Relaxed surfaces of SrPdPtAs2 (P21/c)

Miller indices refer to the conventional cell with roughly a = 9.9 Å, b = 4.5 Å, c = 8.8 Å, beta = 90.7°. A slab's termination, or an adsorbate's site, needn't be the most stable one. Unless it was free, the lattice is the bulk crystal's, which may come from another functional.

A (001) slab (16 As, 8 Pd, 8 Pt and 8 Sr atoms), relaxed in r2SCAN+rVV10:
40
Lattice="4.4869 0 0 0 9.9403 0 0 0 31.1113" pbc="T T F"
As 3.147 9.92 7.503
As 0.803 3.884 7.74
Pd 0.902 1.156 7.769
Sr 0.928 7.447 7.765
Pt 3.022 4.891 8.236
Pd 3.286 8.808 9.811
As 1.047 9.922 9.903
Sr 3.274 2.391 9.952
Pt 0.77 5.026 9.997
As 3.094 6.264 10.266
As 3.388 0.005 12.148
Pd 1.134 1.229 12.155
As 1.361 3.756 12.169
Sr 1.157 7.603 12.285
Pt 3.749 5.065 12.438
Pt 1.503 5.039 14.319
As 1.169 0.132 14.436
Sr 3.42 2.49 14.409
Pd 3.397 8.853 14.431
As 3.61 6.336 14.589
As 0.877 3.826 16.523
As 3.318 0.089 16.675
Pd 1.09 1.309 16.681
Sr 1.067 7.671 16.702
Pt 2.984 5.123 16.792
Pt 0.738 5.097 18.673
Sr 3.33 2.558 18.826
As 3.126 6.406 18.942
As 1.099 0.216 18.963
Pd 3.352 8.932 18.956
As 1.393 3.897 20.846
Pt 3.716 5.135 21.114
As 3.44 0.239 21.208
Sr 1.213 7.77 21.16
Pd 1.201 1.353 21.3
Pt 1.465 5.271 22.875
Sr 3.559 2.715 23.347
Pd 3.585 9.006 23.343
As 3.684 6.278 23.372
As 1.34 0.242 23.609

A (001) slab (16 As, 8 Pd, 8 Pt and 8 Sr atoms), relaxed in r2SCAN+rVV10:
40
Lattice="4.4869 0 0 0 9.9403 0 0 0 31.1893" pbc="T T F"
As 1.05 0.137 7.537
As 3.233 6.236 7.692
Sr 3.31 2.618 7.78
Pd 3.289 8.901 7.795
Pt 0.975 5.234 8.158
Pd 1.134 1.255 9.842
As 3.38 0.142 9.931
Pt 3.232 5.064 9.907
Sr 1.135 7.656 10.009
As 0.997 3.826 10.187
As 1.179 0.148 12.192
Pd 3.417 8.865 12.193
Sr 3.427 2.518 12.258
Pt 1.585 5.014 12.272
As 3.645 6.32 12.275
As 0.981 3.849 14.386
As 3.383 0.09 14.464
Pd 1.144 1.31 14.456
Sr 1.141 7.63 14.45
Pt 3.187 5.073 14.663
Pt 0.943 5.144 16.526
As 1.14 0.186 16.725
Sr 3.385 2.587 16.739
Pd 3.388 8.907 16.734
As 3.225 6.367 16.803
As 1.401 3.897 18.914
Pt 3.828 5.202 18.917
Sr 1.183 7.699 18.932
As 3.423 0.129 18.997
Pd 1.173 1.352 18.996
As 3.241 6.391 21.002
Sr 3.378 2.561 21.18
As 1.137 0.135 21.258
Pt 0.989 5.153 21.282
Pd 3.377 8.962 21.347
Pt 3.219 4.983 23.032
Pd 1.046 1.315 23.394
Sr 1.066 7.599 23.41
As 0.989 3.981 23.497
As 3.294 0.139 23.652

A (101) slab (16 As, 8 Pd, 8 Pt and 8 Sr atoms), relaxed in r2SCAN+rVV10:
40
Lattice="4.4869 0 0 0 13.3921 0 0 0 28.4841" pbc="T T F"
Pd 1.168 7.309 7.845
As 3.408 6.488 8.197
Sr 3.488 9.912 8.57
Pt 3.672 13.365 8.984
As 1.407 12.351 9.199
As 3.653 2.348 9.627
Sr 1.123 4.791 9.918
Pt 1.438 1.361 10.099
As 1.169 8.106 10.121
Pd 3.412 7.147 10.714
Pd 1.243 10.507 10.952
As 3.483 9.52 11.756
Pt 2.944 3.086 11.918
Sr 3.404 12.886 11.894
As 0.855 1.948 12.575
As 3.135 5.457 12.643
Pt 0.757 4.339 13.328
Sr 1.202 7.8 13.348
As 1.159 11.12 13.386
Pd 3.394 10.209 14.176
Pd 1.093 0.126 14.308
Sr 3.285 2.535 15.136
As 3.328 12.608 15.098
Pt 3.73 5.996 15.156
As 1.352 4.878 15.841
As 3.632 8.387 15.909
Pt 1.543 7.249 16.566
Sr 1.083 10.841 16.59
As 1.004 0.815 16.728
Pd 3.244 13.22 17.532
Pd 1.075 3.188 17.77
As 3.318 2.229 18.363
Pt 3.049 8.974 18.385
Sr 3.364 5.544 18.566
As 0.834 7.987 18.857
As 3.08 11.376 19.285
Pt 0.815 10.363 19.501
Sr 0.999 0.423 19.914
As 1.079 3.848 20.287
Pd 3.319 3.026 20.639

A (010) slab (24 As, 12 Pd, 12 Pt and 12 Sr atoms), relaxed in r2SCAN+rVV10 with the first 20 atoms held:
60
Lattice="8.851 0 0 -0.1242 9.9396 0 0 0 27.3444" pbc="T T F"
Pt 3.106 4.976 12.187
As 0.917 6.22 12.308
As 3.339 0.007 12.506
Sr 1.096 2.439 12.496
Pd 1.008 8.726 12.515
As 7.765 0.007 12.595
Sr 5.522 2.439 12.605
Pd 5.434 8.726 12.585
As 5.342 6.22 12.792
Pt 7.532 4.976 12.914
Pt 1.195 4.963 14.43
As 3.384 3.719 14.552
Sr 3.205 7.5 14.74
As 0.962 9.933 14.749
Pd 3.293 1.214 14.759
Pd 7.719 1.214 14.829
Sr 7.631 7.5 14.848
As 5.388 9.933 14.838
As 7.81 3.719 15.036
Pt 5.62 4.963 15.157
As 3.341 0.027 7.789
As 0.954 6.154 7.939
As 7.645 9.938 7.879
Sr 1.097 2.448 8.01
Sr 5.558 2.509 8.064
As 5.493 6.061 8.129
Pd 1.031 8.746 8.077
Pd 5.424 8.793 8.113
Pt 3.26 5.081 8.231
Pt 7.663 5.051 8.593
Pd 3.334 1.105 10.132
Pt 1.167 4.927 10.098
Pd 7.753 1.155 10.182
As 3.373 3.622 10.185
Sr 3.263 7.538 10.226
As 0.987 9.938 10.224
As 5.555 0.013 10.288
Sr 7.617 7.564 10.327
As 7.794 3.709 10.633
Pt 5.571 4.985 10.578
As 0.933 6.23 16.711
Pt 3.156 4.955 16.767
Sr 1.109 2.376 17.018
As 7.74 0.001 17.121
Sr 5.464 2.401 17.118
As 3.172 9.927 17.056
Pt 7.559 5.013 17.247
As 5.354 6.318 17.159
Pd 0.974 8.785 17.163
Pd 5.393 8.835 17.213
Pt 1.063 4.889 18.751
Pt 5.467 4.858 19.113
Pd 3.303 1.147 19.232
As 3.234 3.879 19.215
Pd 7.696 1.194 19.268
Sr 3.169 7.43 19.28
Sr 7.63 7.492 19.334
As 7.773 3.785 19.405
As 1.081 0.002 19.466
As 5.386 9.912 19.556

A (10-2) slab (24 As, 12 Pd, 12 Pt and 12 Sr atoms), relaxed in r2SCAN+rVV10:
60
Lattice="4.4869 0 0 0 21.6606 0 0 0 26.7806" pbc="T T F"
As 0.845 3.522 7.874
Pd 3.298 8.836 7.886
As 1.398 14.352 7.874
Pd 3.432 19.666 7.886
As 1.052 9.726 7.994
As 1.191 20.556 7.994
Pt 3.083 4.085 8.757
Pt 3.648 14.915 8.757
Sr 3.426 0.998 9.11
Sr 3.305 11.829 9.11
Sr 0.973 6.543 9.178
Sr 1.271 17.373 9.178
As 3.223 8.681 10.288
As 3.508 19.511 10.288
Pt 0.838 3.355 10.365
Pt 1.406 14.185 10.365
Pd 0.995 9.765 10.608
Pd 1.248 20.595 10.608
As 3.136 4.271 11.174
As 3.594 15.101 11.174
As 1.472 1.241 11.723
As 0.772 12.071 11.723
Pd 3.309 6.681 11.889
Pd 3.421 17.511 11.889
As 1.05 7.802 12.326
As 1.194 18.632 12.326
Pt 3.879 2.306 12.578
Pt 2.852 13.136 12.578
Sr 3.273 9.946 13.229
Sr 3.457 20.776 13.229
Sr 1.214 4.684 13.551
Sr 1.03 15.515 13.551
Pt 1.635 1.494 14.203
Pt 0.608 12.324 14.203
As 3.437 6.829 14.454
As 3.293 17.659 14.454
Pd 1.178 7.95 14.891
Pd 1.066 18.78 14.891
As 3.715 2.559 15.057
As 3.015 13.389 15.057
As 1.351 10.359 15.606
As 0.893 21.19 15.606
Pd 3.492 4.865 16.172
Pd 3.239 15.695 16.172
Pt 3.081 0.445 16.416
Pt 3.649 11.275 16.416
As 1.264 5.949 16.493
As 0.979 16.78 16.493
Sr 3.514 8.087 17.603
Sr 3.216 18.918 17.603
Sr 1.182 2.802 17.671
Sr 1.061 13.632 17.671
Pt 1.404 10.545 18.024
Pt 0.839 21.376 18.024
As 3.435 4.904 18.786
As 3.296 15.735 18.786
As 3.089 0.278 18.907
Pd 1.189 5.795 18.894
As 3.642 11.108 18.907
Pd 1.054 16.625 18.894

A (102) slab (24 As, 12 Pd, 12 Pt and 12 Sr atoms), relaxed in r2SCAN+rVV10:
60
Lattice="4.4869 0 0 0 21.8627 0 0 0 30.4469" pbc="T T F"
Pd 1.08 13.7 7.892
As 3.323 12.785 7.983
Sr 3.455 16.082 9.249
Sr 1.041 10.751 9.252
As 1.16 13.962 10.277
As 1.389 18.331 10.502
As 0.87 7.677 10.618
Pd 3.395 12.877 10.604
Pt 3.655 19.366 10.555
Pt 3.101 8.765 10.723
Pd 0.96 5.394 11.74
Pd 1.227 16.088 11.696
As 3.631 21.496 11.809
As 3.193 4.26 11.926
Pt 1.404 20.415 11.99
As 3.179 10.799 12.078
As 3.478 14.903 12.206
Pt 0.869 9.604 12.296
Sr 0.98 2.025 12.855
Sr 3.385 18.101 13.22
Sr 1.222 12.849 13.327
Sr 3.339 7.296 13.375
As 1.094 5.055 14.156
As 1.164 15.983 14.205
Pt 2.856 21.602 14.169
Pd 3.332 4.023 14.465
Pt 3.831 10.608 14.547
As 0.828 20.248 14.523
Pd 3.401 14.884 14.73
As 1.428 9.297 14.849
As 3.059 1.754 15.598
Pd 1.085 18.031 15.717
Pt 0.656 0.443 15.9
As 3.659 12.667 15.924
Pd 1.155 7.028 15.982
As 3.323 16.931 16.242
As 3.393 5.997 16.291
Pt 1.631 11.312 16.277
Sr 1.148 3.755 17.072
Sr 3.265 20.066 17.12
Sr 1.102 14.813 17.227
Sr 3.507 9.026 17.592
Pt 3.618 1.447 18.15
As 1.009 18.011 18.241
As 1.308 0.252 18.369
As 1.294 6.792 18.52
Pt 3.083 12.499 18.457
As 0.856 11.419 18.638
Pd 3.527 5.658 18.707
Pd 3.26 16.826 18.751
Pt 1.386 2.287 19.724
As 3.617 3.375 19.829
Pd 1.092 20.038 19.843
Pt 0.832 13.549 19.892
As 3.098 14.583 19.944
As 3.327 18.952 20.17
Sr 3.446 0.3 21.195
Sr 1.032 16.833 21.198
As 1.164 20.129 22.464
Pd 3.407 19.214 22.555
